Relaxed crystal structures

KLa2AsSe2 (P-3m1), relaxed in r2SCAN+rVV10:
{"group": "P-3m1", "cell": {"a": 4.398, "c": 11.11}, "sites": [["As", "1a", 0, 0, 0], ["K", "1b", 0, 0, 0.5], ["La", "2d", "1/3", "2/3", 0.1613], ["Se", "2d", "1/3", "2/3", 0.6931]]}

Sr3Mg2As2Se2 (R-3m), relaxed in r2SCAN+rVV10:
{"group": "R-3m", "cell": {"a": 4.404, "c": 43.824}, "sites": [["Sr", "3a", 0, 0, 0], ["Sr", "6c", 0, 0, 0.4156], ["Se", "6c", 0, 0, 0.2921], ["As", "6c", 0, 0, 0.1266], ["Mg", "6c", 0, 0, 0.1883]]}

LiSr2AsSe (P63/mmc), relaxed in r2SCAN+rVV10:
{"group": "P6_3/mmc", "cell": {"a": 4.448, "c": 15.329}, "sites": [["Se", "2a", 0, 0, 0], ["Li", "2b", 0, 0, 0.25], ["As", "2d", "1/3", "2/3", 0.75], ["Sr", "4f", "1/3", "2/3", 0.1158]]}

Sr3Zn2As2Se2 (R-3m), relaxed in r2SCAN+rVV10:
{"group": "R-3m", "cell": {"a": 4.282, "c": 43.605}, "sites": [["Sr", "3a", 0, 0, 0], ["Sr", "6c", 0, 0, 0.4179], ["Se", "6c", 0, 0, 0.291], ["As", "6c", 0, 0, 0.1291], ["Zn", "6c", 0, 0, 0.188]]}

Sr3MgZnAs2Se2 (R3m), relaxed in r2SCAN+rVV10:
{"group": "R3m", "cell": {"a": 4.341, "c": 43.731}, "sites": [["Sr", "3a", 0, 0, 0], ["Sr", "3a", 0, 0, 0.4168], ["Sr", "3a", 0, 0, 0.5832], ["Se", "3a", 0, 0, 0.2914], ["Se", "3a", 0, 0, 0.7083], ["As", "3a", 0, 0, 0.1271], ["As", "3a", 0, 0, 0.8719], ["Mg", "3a", 0, 0, 0.1869], ["Zn", "3a", 0, 0, 0.8119]]}

LiCa2AsSe (P63/mmc), relaxed in r2SCAN+rVV10:
{"group": "P6_3/mmc", "cell": {"a": 4.28, "c": 14.275}, "sites": [["Se", "2a", 0, 0, 0], ["Li", "2b", 0, 0, 0.25], ["As", "2d", "1/3", "2/3", 0.75], ["Ca", "4f", "1/3", "2/3", 0.1158]]}

Sr4AcAsSe4 (I4/m), relaxed in r2SCAN+rVV10:
{"group": "I4/m", "cell": {"a": 9.947, "c": 6.281}, "sites": [["Ac", "2a", 0, 0, 0], ["As", "2b", 0, 0, 0.5], ["Sr", "8h", 0.2032, 0.4021, 0], ["Se", "8h", 0.3004, 0.0979, 0]]}

Sr4AcAsSe4 (P21/m), relaxed in r2SCAN+rVV10:
{"group": "P2_1/m", "cell": {"a": 9.945, "b": 6.287, "c": 9.937, "beta": 90.06}, "sites": [["Ac", "2e", 0.1481, 0.25, 0.951], ["As", "2e", 0.8512, 0.25, 0.0491], ["Sr", "2e", 0.5535, 0.25, 0.1506], ["Se", "2e", 0.4507, 0.25, 0.8488], ["Sr", "2e", 0.75, 0.25, 0.75], ["Se", "2e", 0.2523, 0.25, 0.2519], ["Sr", "2e", 0.9479, 0.25, 0.3495], ["Se", "2e", 0.0518, 0.25, 0.6467], ["Sr", "2e", 0.3521, 0.25, 0.5487], ["Se", "2e", 0.6496, 0.25, 0.4516]]}

Sr4AcAsSe4 (I4/mmm), relaxed in r2SCAN+rVV10:
{"group": "I4/mmm", "cell": {"a": 4.448, "c": 31.395}, "sites": [["Ac", "2a", 0, 0, 0], ["As", "2b", 0, 0, 0.5], ["Se", "4e", 0, 0, 0.1014], ["Sr", "4e", 0, 0, 0.2006], ["Se", "4e", 0, 0, 0.2997], ["Sr", "4e", 0, 0, 0.3993]]}

Sr4AcAsSe4 (P4/nmm), relaxed in r2SCAN+rVV10:
{"group": "P4/nmm", "origin": 2, "cell": {"a": 4.449, "c": 31.386}, "sites": [["Ac", "2c", 0.25, 0.25, 0.0511], ["Se", "2c", 0.25, 0.25, 0.153], ["Sr", "2c", 0.25, 0.25, 0.2521], ["Se", "2c", 0.25, 0.25, 0.3512], ["Sr", "2c", 0.25, 0.25, 0.4504], ["Se", "2c", 0.25, 0.25, 0.5497], ["Sr", "2c", 0.25, 0.25, 0.6489], ["Se", "2c", 0.25, 0.25, 0.7482], ["Sr", "2c", 0.25, 0.25, 0.8478], ["As", "2c", 0.25, 0.25, 0.949]]}
